Relaxed structures from a DFT study of the reaction O-H* + YCp3 → O-Y(C5H5)2* + CpH (first ligand exchange) on α-cristobalite SiO2(101) with 4.9 single silanols per nm²

They can include metastable forms and reference structures, such as a clean host or a free molecule. Learned potentials proposed many of the starting structures, and made any amorphous part.

A slab (C15H31O64Si32Y), relaxed in r2SCAN+rVV10 with the first 40 atoms held:
143
Lattice="12.8567 0 0 -2.0524 12.6918 0 0 0 27.5" pbc="T T F"
H 7.08 2.814 6
H 3.353 5.987 6
H -0.375 9.16 6
H 8.755 12.333 6
H 1.73 0.184 6.474
H 10.859 3.357 6.474
H 7.132 6.53 6.474
H 3.405 9.703 6.474
O 5.86 1.102 7.332
O 2.133 4.275 7.332
O 11.262 7.448 7.332
O 7.535 10.621 7.332
Si 6.589 2.542 7.355
Si 2.862 5.715 7.355
Si -0.866 8.888 7.355
Si 8.264 12.061 7.355
Si 2.254 0.295 7.843
O 9.267 0.518 7.773
Si 11.383 3.467 7.843
O 5.539 3.691 7.773
Si 7.656 6.64 7.843
O 1.812 6.864 7.773
Si 3.929 9.813 7.843
O 10.941 10.037 7.773
O 0 2.816 7.898
O 9.129 5.989 7.898
O 5.402 9.162 7.898
O 1.675 12.335 7.898
Si 5.232 0.017 8.345
O 2.383 1.84 8.29
Si 1.505 3.19 8.345
O 11.512 5.013 8.29
Si 10.634 6.363 8.345
O 7.785 8.186 8.29
Si 6.907 9.536 8.345
O 4.058 11.358 8.29
O 7.806 2.577 8.414
O 4.078 5.75 8.414
O 0.351 8.923 8.414
O 9.481 12.096 8.414
Si 9.105 1.723 8.832
O 10.409 2.673 8.866
Si 5.381 4.893 8.854
O 6.681 5.85 8.862
Si 1.649 8.066 8.858
O 2.954 9.018 8.864
Si 10.775 11.238 8.855
O -0.773 12.187 8.865
O 5.262 0.614 9.847
O 1.542 3.782 9.847
O 10.668 7.007 9.823
O 6.932 10.178 9.825
O 8.868 1.128 10.306
O 5.222 4.321 10.357
O 1.449 7.513 10.364
O 10.531 10.683 10.352
O 9.276 5.283 11.218
O 5.521 8.453 11.202
Si 4.603 0.351 11.295
O 0.156 2.087 11.313
Si 0.927 3.51 11.313
Si 10.031 6.714 11.27
Si 6.286 9.876 11.266
O 1.734 11.646 11.267
O 3.621 1.578 11.65
O -0.101 4.711 11.647
O 8.981 7.881 11.643
O 5.243 11.05 11.649
Si 9.425 1.314 11.803
O 10.873 0.627 11.945
Si 5.725 4.514 11.887
Si 1.941 7.683 11.902
Si 11.047 10.821 11.881
O -0.341 10.172 11.998
O 7.202 3.902 12.118
O 3.425 7.076 12.079
O 9.584 2.864 12.218
O 5.816 6.075 12.29
O 2.033 9.235 12.348
O 5.763 0.304 12.431
Si 12.377 1.05 12.383
O 2.09 3.525 12.436
Si 8.757 4.246 12.355
O 11.2 6.723 12.384
Si 4.966 7.444 12.352
O 7.449 9.894 12.387
Si 1.169 10.599 12.379
O -1.684 12.362 12.359
Si 5.089 12.224 12.744
O 8.361 0.575 12.764
Si 3.436 2.704 12.808
O 4.698 3.715 12.839
Si -0.345 5.855 12.767
O 0.925 6.851 12.847
Si 8.755 9.021 12.77
O 10.03 10.008 12.843
O 12.425 1.798 13.82
O 9.002 4.895 13.829
O 5.127 8.177 13.798
O 1.32 11.234 13.863
H 0.997 12.129 14.021
H 9.922 4.898 14.134
O 3.252 1.974 14.238
O -0.723 5.155 14.189
H 6.006 8.156 14.199
O 8.393 8.336 14.203
H 8.077 11.889 14.152
H 4.753 10.669 14.344
O 5.098 11.568 14.253
H 6.309 1.753 14.374
H -0.312 4.303 14.381
H 8.765 7.468 14.389
H 11.876 1.421 14.529
H 9.563 1.768 14.77
H 3.966 2.019 14.89
C 8.113 12.332 15.136
C 6.3 1.64 15.449
C 9.888 1 15.455
H 4.701 0.109 15.816
H 3.984 9.458 15.796
H 7.892 3.046 16.07
C 5.431 0.803 16.209
C 7.132 2.331 16.344
H 6.628 9.115 16.251
C 8.441 11.664 16.328
H 8.699 10.619 16.411
Y 5.763 12.331 16.517
C 4.549 9.86 16.627
C 10.038 1.151 16.851
C 5.93 9.652 16.878
H 9.9 2.064 17.41
C 8.343 12.589 17.391
C 5.742 0.994 17.57
C 6.815 1.909 17.654
C 4.013 10.591 17.699
H 2.983 10.898 17.796
C 6.233 10.247 18.119
H 5.258 0.515 18.406
H 8.547 12.386 18.432
H 7.269 2.27 18.566
H 7.197 10.244 18.604
C 5.056 10.851 18.618
H 4.96 11.373 19.56

A slab (C15H31O64Si32Y), relaxed in r2SCAN+rVV10 with the first 40 atoms held:
143
Lattice="12.8567 0 0 -2.0524 12.6918 0 0 0 27.5" pbc="T T F"
H 7.08 2.814 6
H 3.353 5.987 6
H -0.375 9.16 6
H 8.755 12.333 6
H 1.73 0.184 6.474
H 10.859 3.357 6.474
H 7.132 6.53 6.474
H 3.405 9.703 6.474
O 5.86 1.102 7.332
O 2.133 4.275 7.332
O 11.262 7.448 7.332
O 7.535 10.621 7.332
Si 6.589 2.542 7.355
Si 2.862 5.715 7.355
Si -0.866 8.888 7.355
Si 8.264 12.061 7.355
Si 2.254 0.295 7.843
O 9.267 0.518 7.773
Si 11.383 3.467 7.843
O 5.539 3.691 7.773
Si 7.656 6.64 7.843
O 1.812 6.864 7.773
Si 3.929 9.813 7.843
O 10.941 10.037 7.773
O 0 2.816 7.898
O 9.129 5.989 7.898
O 5.402 9.162 7.898
O 1.675 12.335 7.898
Si 5.232 0.017 8.345
O 2.383 1.84 8.29
Si 1.505 3.19 8.345
O 11.512 5.013 8.29
Si 10.634 6.363 8.345
O 7.785 8.186 8.29
Si 6.907 9.536 8.345
O 4.058 11.358 8.29
O 7.806 2.577 8.414
O 4.078 5.75 8.414
O 0.351 8.923 8.414
O 9.481 12.096 8.414
Si 9.105 1.724 8.833
O 10.41 2.673 8.866
Si 5.38 4.894 8.855
O 6.682 5.85 8.863
Si 1.645 8.065 8.854
O 2.955 9.014 8.866
Si 10.776 11.238 8.852
O -0.773 12.188 8.865
O 5.265 0.613 9.848
O 1.551 3.781 9.847
O 10.668 7.011 9.82
O 6.951 10.15 9.836
O 8.872 1.139 10.312
O 10.537 10.682 10.347
O 5.216 4.343 10.367
O 1.41 7.505 10.351
O 9.296 5.27 11.209
O 5.528 8.448 11.245
Si 4.625 0.326 11.301
O 0.171 2.075 11.307
Si 0.94 3.497 11.313
Si 10.042 6.707 11.27
Si 6.328 9.855 11.289
O 1.779 11.609 11.267
O 5.289 11.042 11.646
O 3.625 1.534 11.676
O -0.094 4.689 11.655
O 8.986 7.86 11.663
Si 9.437 1.319 11.809
O 10.885 0.628 11.939
Si 5.72 4.51 11.899
Si 1.932 7.648 11.877
Si 11.068 10.816 11.87
O 3.411 7.009 11.985
O -0.319 10.164 11.97
O 7.206 3.913 12.104
O 9.588 2.866 12.239
Si 4.925 7.428 12.345
O 2.048 9.193 12.343
O 5.792 0.289 12.43
Si 12.392 1.04 12.378
O 2.106 3.504 12.434
Si 8.761 4.25 12.351
O 5.782 6.06 12.364
O 11.218 6.711 12.375
O 7.482 9.861 12.414
Si 1.193 10.565 12.369
O -1.662 12.357 12.351
Si 5.119 12.211 12.741
O 8.379 0.576 12.773
Si 3.443 2.676 12.819
O 4.714 3.677 12.843
Si -0.34 5.834 12.771
Si 8.802 8.999 12.805
O 10.057 10.013 12.835
O 0.939 6.821 12.85
O 12.437 1.785 13.818
O 8.977 4.922 13.821
O 5.036 8.243 13.754
O 1.335 11.19 13.859
H 0.974 12.068 14.027
H 9.892 4.953 14.138
H 8.095 11.867 14.123
O -0.72 5.138 14.193
O 5.12 11.52 14.234
O 3.249 1.975 14.262
H 8.593 7.371 14.314
O 8.611 8.332 14.266
H 4.953 10.565 14.251
H 6.294 1.68 14.407
H -0.338 4.27 14.369
H 11.902 1.394 14.528
H 4.94 7.781 14.591
H 9.592 1.723 14.83
H 3.977 1.99 14.9
C 8.126 12.273 15.123
C 9.906 0.928 15.491
C 6.298 1.555 15.481
H 3.788 9.587 15.724
H 4.697 0.028 15.848
H 6.46 9.06 15.93
H 7.903 2.95 16.099
C 5.436 0.713 16.242
H 8.696 10.509 16.329
C 8.441 11.557 16.29
C 7.144 2.234 16.374
Y 5.77 12.231 16.5
C 4.443 9.833 16.551
C 5.831 9.544 16.666
C 10.045 1.026 16.893
C 8.338 12.441 17.388
H 9.908 1.919 17.484
C 5.768 0.885 17.601
C 6.843 1.798 17.682
C 4.031 10.486 17.721
C 6.257 10.014 17.924
H 3.029 10.825 17.928
H 7.254 9.931 18.325
H 5.292 0.402 18.439
H 8.533 12.197 18.422
H 7.31 2.146 18.592
C 5.157 10.627 18.565
H 5.161 11.069 19.552

A slab (C15H31O64Si32Y), relaxed in r2SCAN+rVV10 with the first 40 atoms held:
143
Lattice="12.8567 0 0 -2.0524 12.6918 0 0 0 27.5" pbc="T T F"
H 7.08 2.814 6
H 3.353 5.987 6
H -0.375 9.16 6
H 8.755 12.333 6
H 1.73 0.184 6.474
H 10.859 3.357 6.474
H 7.132 6.53 6.474
H 3.405 9.703 6.474
O 5.86 1.102 7.332
O 2.133 4.275 7.332
O 11.262 7.448 7.332
O 7.535 10.621 7.332
Si 6.589 2.542 7.355
Si 2.862 5.715 7.355
Si -0.866 8.888 7.355
Si 8.264 12.061 7.355
Si 2.254 0.295 7.843
O 9.267 0.518 7.773
Si 11.383 3.467 7.843
O 5.539 3.691 7.773
Si 7.656 6.64 7.843
O 1.812 6.864 7.773
Si 3.929 9.813 7.843
O 10.941 10.037 7.773
O 0 2.816 7.898
O 9.129 5.989 7.898
O 5.402 9.162 7.898
O 1.675 12.335 7.898
Si 5.232 0.017 8.345
O 2.383 1.84 8.29
Si 1.505 3.19 8.345
O 11.512 5.013 8.29
Si 10.634 6.363 8.345
O 7.785 8.186 8.29
Si 6.907 9.536 8.345
O 4.058 11.358 8.29
O 7.806 2.577 8.414
O 4.078 5.75 8.414
O 0.351 8.923 8.414
O 9.481 12.096 8.414
Si 9.105 1.723 8.832
O 10.409 2.673 8.866
Si 5.381 4.893 8.854
O 6.681 5.85 8.862
Si 1.649 8.066 8.858
O 2.954 9.018 8.864
Si 10.775 11.238 8.855
O -0.773 12.187 8.865
O 5.261 0.614 9.847
O 1.542 3.783 9.846
O 10.667 7.007 9.823
O 6.932 10.179 9.825
O 8.869 1.127 10.305
O 5.223 4.319 10.356
O 1.451 7.513 10.364
O 10.531 10.684 10.352
O 9.276 5.284 11.22
O 5.523 8.454 11.204
Si 4.604 0.352 11.297
O 0.159 2.088 11.315
Si 0.927 3.512 11.313
Si 10.031 6.715 11.271
Si 6.287 9.877 11.267
O 1.736 11.646 11.268
O -0.102 4.712 11.647
O 8.983 7.882 11.646
O 3.622 1.578 11.654
O 5.243 11.05 11.651
Si 9.428 1.313 11.802
O 10.876 0.625 11.943
Si 5.727 4.512 11.885
Si 1.944 7.682 11.901
Si 11.049 10.821 11.88
O -0.34 10.171 11.994
O 7.204 3.899 12.116
O 3.428 7.076 12.08
O 9.587 2.863 12.215
O 5.82 6.073 12.286
O 2.036 9.235 12.347
O 5.765 0.305 12.432
Si 12.379 1.049 12.384
O 2.092 3.53 12.434
Si 8.759 4.244 12.355
O 11.201 6.725 12.385
Si 4.97 7.443 12.353
O 7.451 9.897 12.386
Si 1.17 10.598 12.377
O -1.68 12.362 12.358
Si 5.092 12.225 12.745
O 8.365 0.575 12.764
Si 3.436 2.708 12.81
O 4.701 3.716 12.838
Si -0.344 5.856 12.767
O 0.927 6.851 12.847
Si 8.756 9.024 12.771
O 10.032 10.009 12.843
O 12.425 1.794 13.822
O 9.002 4.889 13.831
O 5.131 8.17 13.801
O 1.317 11.232 13.863
H 0.976 12.119 14.023
H 9.922 4.892 14.136
O 3.244 1.988 14.242
O -0.722 5.158 14.19
H 6.012 8.155 14.197
O 8.392 8.343 14.205
H 8.082 11.901 14.173
O 5.102 11.573 14.255
H 6.34 1.774 14.365
H -0.304 4.313 14.39
H 8.776 7.483 14.401
H 4.741 10.681 14.355
H 11.87 1.421 14.528
H 9.554 1.783 14.771
H 3.966 2.01 14.888
C 8.11 12.351 15.155
C 6.306 1.652 15.439
C 9.877 1.019 15.464
H 4.712 0.105 15.757
H 4.007 9.444 15.789
H 7.873 3.064 16.107
C 5.425 0.804 16.173
H 6.646 9.137 16.281
C 7.112 2.341 16.358
H 8.694 10.648 16.445
C 8.434 11.691 16.353
Y 5.754 12.344 16.521
C 4.555 9.859 16.625
C 10.017 1.18 16.86
C 5.934 9.67 16.897
H 9.871 2.095 17.412
C 8.324 12.622 17.41
C 5.702 0.987 17.542
C 6.767 1.908 17.657
C 3.994 10.589 17.685
H 2.959 10.882 17.766
C 6.213 10.275 18.138
H 5.202 0.498 18.363
H 8.52 12.427 18.454
H 7.197 2.265 18.582
H 7.169 10.286 18.636
C 5.021 10.867 18.617
H 4.906 11.393 19.554

A slab (C15H31O64Si32Y), relaxed in r2SCAN+rVV10 with the first 40 atoms held:
143
Lattice="12.8567 0 0 -2.0524 12.6918 0 0 0 27.5" pbc="T T F"
H 7.08 2.814 6
H 3.353 5.987 6
H -0.375 9.16 6
H 8.755 12.333 6
H 1.73 0.184 6.474
H 10.859 3.357 6.474
H 7.132 6.53 6.474
H 3.405 9.703 6.474
O 5.86 1.102 7.332
O 2.133 4.275 7.332
O 11.262 7.448 7.332
O 7.535 10.621 7.332
Si 6.589 2.542 7.355
Si 2.862 5.715 7.355
Si -0.866 8.888 7.355
Si 8.264 12.061 7.355
Si 2.254 0.294 7.843
O 9.266 0.518 7.774
Si 11.383 3.467 7.843
O 5.539 3.691 7.774
Si 7.656 6.64 7.843
O 1.812 6.864 7.774
Si 3.929 9.813 7.843
O 10.942 10.037 7.774
O 0 2.816 7.898
O 9.129 5.989 7.898
O 5.402 9.162 7.898
O 1.675 12.335 7.898
Si 5.232 0.017 8.345
O 2.383 1.84 8.29
Si 1.505 3.19 8.345
O 11.512 5.013 8.29
Si 10.634 6.363 8.345
O 7.785 8.186 8.29
Si 6.907 9.536 8.345
O 4.058 11.358 8.29
O 7.806 2.577 8.414
O 4.078 5.75 8.414
O 0.351 8.923 8.414
O 9.48 12.096 8.414
Si 9.105 1.724 8.834
O 10.41 2.673 8.866
Si 5.38 4.894 8.856
O 6.681 5.85 8.863
Si 1.645 8.065 8.855
O 2.955 9.013 8.866
Si 10.776 11.238 8.853
O -0.773 12.189 8.865
O 5.267 0.613 9.848
O 1.55 3.781 9.847
O 10.667 7.013 9.82
O 6.953 10.15 9.836
O 8.872 1.139 10.313
O 10.537 10.683 10.348
O 5.215 4.344 10.368
O 1.411 7.506 10.352
O 9.294 5.275 11.209
O 5.527 8.452 11.244
Si 4.625 0.329 11.301
O 0.168 2.079 11.309
Si 0.94 3.5 11.314
Si 10.041 6.711 11.27
Si 6.328 9.858 11.289
O 1.776 11.613 11.267
O 5.292 11.048 11.645
O 3.628 1.541 11.672
O -0.092 4.694 11.654
O 8.987 7.865 11.662
Si 9.435 1.322 11.81
O 10.883 0.631 11.942
Si 5.719 4.513 11.9
Si 1.931 7.652 11.878
Si 11.067 10.82 11.871
O 3.41 7.012 11.989
O -0.32 10.167 11.973
O 7.205 3.916 12.105
O 9.587 2.87 12.237
Si 4.925 7.431 12.345
O 2.048 9.197 12.342
O -1.662 12.361 12.35
O 5.79 0.29 12.431
Si 12.39 1.043 12.379
O 2.106 3.506 12.434
Si 8.76 4.254 12.352
O 5.782 6.064 12.362
O 11.218 6.715 12.375
O 7.481 9.862 12.415
Si 1.192 10.569 12.37
Si 5.119 12.214 12.742
O 8.376 0.583 12.776
Si 3.444 2.679 12.818
O 4.713 3.682 12.845
Si -0.34 5.838 12.771
Si 8.802 9.003 12.805
O 10.055 10.019 12.836
O 0.938 6.826 12.852
O 12.434 1.785 13.821
O 8.976 4.925 13.822
O 5.039 8.247 13.753
O 1.335 11.194 13.859
H 0.975 12.072 14.028
H 9.891 4.957 14.14
H 8.091 11.874 14.127
O -0.722 5.141 14.193
H 4.962 10.565 14.249
O 5.121 11.521 14.234
O 3.248 1.975 14.259
H 8.583 7.373 14.312
O 8.615 8.334 14.266
H 6.292 1.682 14.407
H -0.339 4.274 14.37
H 11.897 1.395 14.53
H 4.931 7.79 14.592
H 9.583 1.727 14.843
H 3.977 1.979 14.895
C 8.118 12.276 15.129
C 9.895 0.93 15.502
C 6.287 1.551 15.481
H 3.783 9.584 15.71
H 4.693 0.011 15.827
H 6.457 9.065 15.924
H 7.881 2.949 16.119
C 5.423 0.699 16.23
H 8.679 10.506 16.331
C 8.427 11.555 16.295
C 7.122 2.229 16.384
C 4.433 9.826 16.541
Y 5.759 12.227 16.505
C 5.823 9.542 16.66
C 10.03 1.022 16.905
C 8.321 12.435 17.395
H 9.89 1.912 17.499
C 5.741 0.867 17.592
C 6.812 1.784 17.687
C 4.014 10.468 17.714
C 6.241 10.005 17.923
H 3.009 10.801 17.919
H 7.238 9.924 18.327
H 5.261 0.377 18.424
H 8.511 12.187 18.43
H 7.27 2.129 18.603
C 5.136 10.609 18.564
H 5.134 11.043 19.554

A slab (C10H25O64Si32Y), relaxed in r2SCAN+rVV10 with the first 40 atoms held:
132
Lattice="12.8567 0 0 -2.0524 12.6918 0 0 0 27.5" pbc="T T F"
H 7.08 2.814 6
H 3.353 5.987 6
H -0.375 9.16 6
H 8.755 12.333 6
H 1.73 0.184 6.474
H 10.859 3.357 6.474
H 7.132 6.53 6.474
H 3.405 9.703 6.474
O 5.86 1.102 7.332
O 2.133 4.275 7.332
O 11.262 7.448 7.332
O 7.535 10.621 7.332
Si 6.589 2.542 7.355
Si 2.862 5.715 7.355
Si -0.866 8.888 7.355
Si 8.264 12.061 7.355
Si 2.254 0.295 7.843
O 9.267 0.518 7.773
Si 11.383 3.467 7.843
O 5.539 3.691 7.773
Si 7.656 6.64 7.843
O 1.812 6.864 7.773
Si 3.929 9.813 7.843
O 10.941 10.037 7.773
O 0 2.816 7.898
O 9.129 5.989 7.898
O 5.402 9.162 7.898
O 1.675 12.335 7.898
Si 5.232 0.017 8.345
O 2.383 1.84 8.29
Si 1.505 3.19 8.345
O 11.512 5.013 8.29
Si 10.634 6.363 8.345
O 7.785 8.186 8.29
Si 6.907 9.536 8.345
O 4.058 11.358 8.29
O 7.806 2.577 8.414
O 4.078 5.75 8.414
O 0.351 8.923 8.414
O 9.481 12.096 8.414
Si 9.104 1.718 8.857
O 10.406 2.674 8.865
Si 5.376 4.891 8.859
O 6.681 5.845 8.865
Si 1.652 8.071 8.859
O 2.958 9.018 8.86
Si 10.781 11.237 8.856
O -0.778 12.197 8.861
O 5.27 0.64 9.829
O 1.497 3.85 9.813
O 10.633 6.992 9.83
O 6.961 10.192 9.81
O 8.904 1.149 10.361
O 5.174 4.339 10.369
O 1.465 7.558 10.382
O 10.593 10.661 10.353
Si 4.545 0.417 11.25
O -0.013 2.242 11.246
Si 0.8 3.644 11.247
O 5.466 8.505 11.163
Si 6.241 9.929 11.215
O 1.655 11.734 11.238
O 9.153 5.361 11.275
Si 9.946 6.778 11.269
O 3.581 1.686 11.512
O 5.199 11.13 11.501
O -0.182 4.882 11.572
O 8.935 8.001 11.58
Si 9.337 1.356 11.909
Si 5.595 4.547 11.922
Si 1.884 7.824 11.929
Si 11.035 10.911 11.896
O 10.814 0.788 12.193
O 7.071 3.969 12.204
O 3.363 7.231 12.213
O -0.368 10.316 12.217
O -1.726 12.491 12.217
O 9.408 2.92 12.297
O 5.684 6.116 12.303
O 1.983 9.377 12.341
O 5.708 0.397 12.394
Si 12.366 1.177 12.384
O 1.975 3.66 12.357
Si 8.625 4.326 12.417
O 11.095 6.822 12.407
Si 4.931 7.536 12.357
O 7.363 9.973 12.378
Si 1.167 10.786 12.492
Si 3.267 2.748 12.692
Si -0.419 5.981 12.743
Si 8.7 9.125 12.727
Si 4.974 12.211 12.678
O 8.289 0.515 12.831
O 0.831 7 12.847
O 9.949 10.141 12.827
O 4.54 3.742 12.857
O -0.216 1.841 13.846
O 5.267 8.317 13.761
O 8.881 5.008 13.875
O 1.455 11.565 13.851
O 2.824 1.915 14.018
H 4.969 10.364 13.963
O 4.694 11.298 14.044
H 3.122 0.99 14.071
H 0.714 1.821 14.123
O -0.761 5.234 14.149
H 6.184 8.238 14.069
O 8.327 8.397 14.139
H 9.791 4.97 14.2
H -0.339 4.388 14.332
H 8.728 7.542 14.328
H 2.95 8.231 14.627
H 5.332 1.941 14.793
H 0.517 9.049 15.392
C 2.712 8.75 15.54
Y 2.807 11.407 15.582
C 5.361 1.345 15.692
H 7.502 0.753 15.808
C 1.433 9.164 15.954
C 6.511 0.736 16.239
H 3.272 1.467 16.458
H 4.698 8.879 16.548
C 4.279 1.096 16.573
C 3.638 9.095 16.556
C 1.561 9.778 17.223
C 6.147 0.107 17.448
C 2.923 9.715 17.602
C 4.766 0.332 17.656
H 0.756 10.191 17.814
H 4.757 12.252 18.102
H 3.34 10.084 18.526
H 2.136 12.686 18.504

A slab (C10H25O64Si32Y), relaxed in r2SCAN+rVV10 with the first 40 atoms held:
132
Lattice="12.8567 0 0 -2.0524 12.6918 0 0 0 27.5" pbc="T T F"
H 7.08 2.814 6
H 3.353 5.987 6
H -0.375 9.16 6
H 8.755 12.333 6
H 1.73 0.184 6.474
H 10.859 3.357 6.474
H 7.132 6.53 6.474
H 3.405 9.703 6.474
O 5.86 1.102 7.332
O 2.133 4.275 7.332
O 11.262 7.448 7.332
O 7.535 10.621 7.332
Si 6.589 2.542 7.355
Si 2.862 5.715 7.355
Si -0.866 8.888 7.355
Si 8.264 12.061 7.355
Si 2.254 0.295 7.843
O 9.267 0.518 7.773
Si 11.383 3.467 7.843
O 5.539 3.691 7.773
Si 7.656 6.64 7.843
O 1.812 6.864 7.773
Si 3.929 9.813 7.843
O 10.941 10.037 7.773
O 0 2.816 7.898
O 9.129 5.989 7.898
O 5.402 9.162 7.898
O 1.675 12.335 7.898
Si 5.232 0.017 8.345
O 2.383 1.84 8.29
Si 1.505 3.19 8.345
O 11.512 5.013 8.29
Si 10.634 6.363 8.345
O 7.785 8.186 8.29
Si 6.907 9.536 8.345
O 4.058 11.358 8.29
O 7.806 2.577 8.414
O 4.078 5.75 8.414
O 0.351 8.923 8.414
O 9.481 12.096 8.414
Si 9.104 1.72 8.853
O 10.405 2.675 8.863
Si 5.373 4.889 8.866
O 6.678 5.844 8.863
Si 1.651 8.066 8.852
O 2.953 9.022 8.864
Si 10.787 11.239 8.856
O -0.775 12.2 8.861
O 5.224 0.662 9.819
O 1.524 3.882 9.794
O 10.62 6.993 9.832
O 6.954 10.169 9.821
O 8.902 1.151 10.353
O 5.165 4.34 10.375
O 1.449 7.519 10.36
O 10.668 10.66 10.367
O -0.037 2.287 11.149
Si 0.803 3.677 11.214
O 5.417 8.553 11.233
Si 6.22 9.961 11.232
Si 4.519 0.509 11.257
O 9.073 5.426 11.287
Si 9.918 6.81 11.271
O 1.645 11.795 11.301
O 3.539 1.744 11.539
O -0.199 4.912 11.507
O 5.211 11.202 11.462
O 8.955 8.074 11.576
Si 9.326 1.401 11.898
Si 5.553 4.551 11.94
Si 1.867 7.765 11.904
Si 11.031 10.981 11.916
O 10.808 0.849 12.191
O 9.395 2.974 12.246
O 7.031 3.97 12.228
O 3.338 7.191 12.205
O -1.741 12.569 12.168
Si 12.357 1.264 12.323
O 5.674 6.129 12.295
O 1.963 9.343 12.253
O 5.704 0.476 12.363
O 1.933 3.68 12.357
Si 8.58 4.358 12.416
O 11.067 6.816 12.413
Si 4.897 7.534 12.393
O 7.342 10.006 12.397
O -0.371 10.438 12.386
Si 1.203 10.745 12.447
Si -0.447 5.961 12.718
Si 8.695 9.18 12.735
Si 4.963 12.272 12.651
O 8.28 0.571 12.824
Si 3.21 2.758 12.789
O 0.793 6.998 12.839
O 9.931 10.221 12.828
O 4.49 3.778 12.884
O -0.188 1.985 13.751
O 5.162 8.266 13.832
O 8.855 5.007 13.884
O 1.696 11.381 13.91
H 0.756 1.959 14.009
H 2.673 11.311 14.01
O 4.572 11.41 13.991
O 2.793 1.929 14.077
O -0.754 5.159 14.1
O 8.36 8.448 14.149
H 4.94 10.518 14.074
H -0.421 4.255 14.173
H 9.766 4.953 14.202
H 6.065 8.2 14.174
H 8.801 7.617 14.352
H -1.961 12.222 14.63
H 6.268 1.3 14.817
H -0.478 10.177 15.519
C -1.399 12.2 15.548
Y 3.168 0.421 15.608
C 5.696 1.225 15.729
H 4.81 3.253 15.876
C -0.633 11.117 16.029
C 4.945 2.27 16.301
H 4.048 11.842 16.442
C 0.692 0.537 16.519
H 0.173 1.483 16.458
C 5.602 0.097 16.586
C -0.118 11.471 17.295
C 4.373 1.793 17.502
C 1.481 0.084 17.6
C 4.794 0.454 17.684
H 0.501 10.85 17.925
H 3.747 2.36 18.176
H 1.689 0.631 18.507
H 2.487 12.51 18.518

A slab (C10H25O64Si32Y), relaxed in r2SCAN+rVV10 with the first 40 atoms held:
132
Lattice="12.8567 0 0 -2.0524 12.6918 0 0 0 27.5" pbc="T T F"
H 7.08 2.814 6
H 3.353 5.987 6
H -0.375 9.16 6
H 8.755 12.333 6
H 1.73 0.184 6.474
H 10.859 3.357 6.474
H 7.132 6.53 6.474
H 3.405 9.703 6.474
O 5.86 1.102 7.332
O 2.133 4.275 7.332
O 11.262 7.448 7.332
O 7.535 10.621 7.332
Si 6.589 2.542 7.355
Si 2.862 5.715 7.355
Si -0.866 8.888 7.355
Si 8.264 12.061 7.355
Si 2.254 0.295 7.843
O 9.267 0.518 7.773
Si 11.383 3.467 7.843
O 5.539 3.691 7.773
Si 7.656 6.64 7.843
O 1.812 6.864 7.773
Si 3.929 9.813 7.843
O 10.941 10.037 7.773
O 0 2.816 7.898
O 9.129 5.989 7.898
O 5.402 9.162 7.898
O 1.675 12.335 7.898
Si 5.232 0.017 8.345
O 2.383 1.84 8.29
Si 1.505 3.19 8.345
O 11.512 5.013 8.29
Si 10.634 6.363 8.345
O 7.785 8.186 8.29
Si 6.907 9.536 8.345
O 4.058 11.358 8.29
O 7.806 2.577 8.414
O 4.078 5.75 8.414
O 0.351 8.923 8.414
O 9.481 12.096 8.414
Si 9.104 1.718 8.857
O 10.406 2.674 8.865
Si 5.375 4.891 8.859
O 6.68 5.844 8.866
Si 1.647 8.07 8.856
O 2.959 9.012 8.863
Si 10.783 11.238 8.854
O -0.777 12.199 8.86
O 5.279 0.634 9.831
O 1.512 3.856 9.808
O 10.632 6.993 9.83
O 6.972 10.158 9.827
O 8.906 1.157 10.365
O 5.165 4.343 10.37
O 1.415 7.552 10.368
O 10.611 10.666 10.352
O 0.011 2.222 11.215
Si 0.816 3.628 11.238
O 5.477 8.494 11.214
O 1.717 11.681 11.243
Si 4.574 0.384 11.258
O 9.161 5.351 11.266
Si 9.955 6.769 11.273
Si 6.289 9.899 11.255
O 3.584 1.631 11.531
O 5.254 11.113 11.532
O -0.179 4.85 11.572
O 8.947 7.986 11.606
Si 9.358 1.361 11.909
Si 5.594 4.522 11.923
Si 1.869 7.775 11.907
Si 11.064 10.915 11.891
O 3.343 7.132 12.1
O 10.837 0.787 12.172
O 7.076 3.949 12.177
O -0.338 10.31 12.201
O -1.688 12.495 12.217
O 9.426 2.923 12.31
O 1.992 3.634 12.346
Si 4.89 7.493 12.34
O 5.742 0.38 12.397
Si 12.389 1.173 12.366
Si 8.626 4.322 12.407
O 5.666 6.082 12.352
O 11.111 6.793 12.402
O 2 9.317 12.357
O 7.398 9.921 12.424
Si 1.203 10.742 12.492
Si 3.272 2.712 12.692
Si -0.417 5.941 12.749
Si 5.015 12.207 12.691
O 8.319 0.522 12.843
Si 8.762 9.103 12.778
O 9.973 10.168 12.819
O 4.554 3.695 12.857
O 0.838 6.956 12.853
O 5.157 8.313 13.733
O -0.205 1.864 13.819
O 8.837 5.022 13.864
O 1.494 11.517 13.855
O 2.816 1.898 14.027
H 5.042 10.386 13.998
H 3.11 0.972 14.083
H 0.722 1.835 14.108
O -0.751 5.182 14.148
O 4.736 11.31 14.07
H 9.743 5.033 14.201
H 8.552 7.438 14.25
O 8.633 8.397 14.226
H -0.41 4.288 14.27
H 5.041 7.846 14.564
H 2.844 8.275 14.633
H 5.322 1.954 14.772
C 2.695 8.773 15.576
H 0.502 9.101 15.569
Y 2.841 11.428 15.585
C 5.365 1.368 15.677
H 7.515 0.805 15.778
C 1.453 9.205 16.073
C 6.528 0.779 16.218
H 3.28 1.469 16.461
H 4.754 8.908 16.474
C 3.692 9.112 16.531
C 4.294 1.113 16.569
C 1.671 9.818 17.328
C 6.182 0.157 17.436
C 3.052 9.741 17.618
C 4.801 0.365 17.655
H 0.912 10.244 17.967
H 4.806 12.317 18.089
H 4.236 0.028 18.511
H 3.534 10.108 18.511
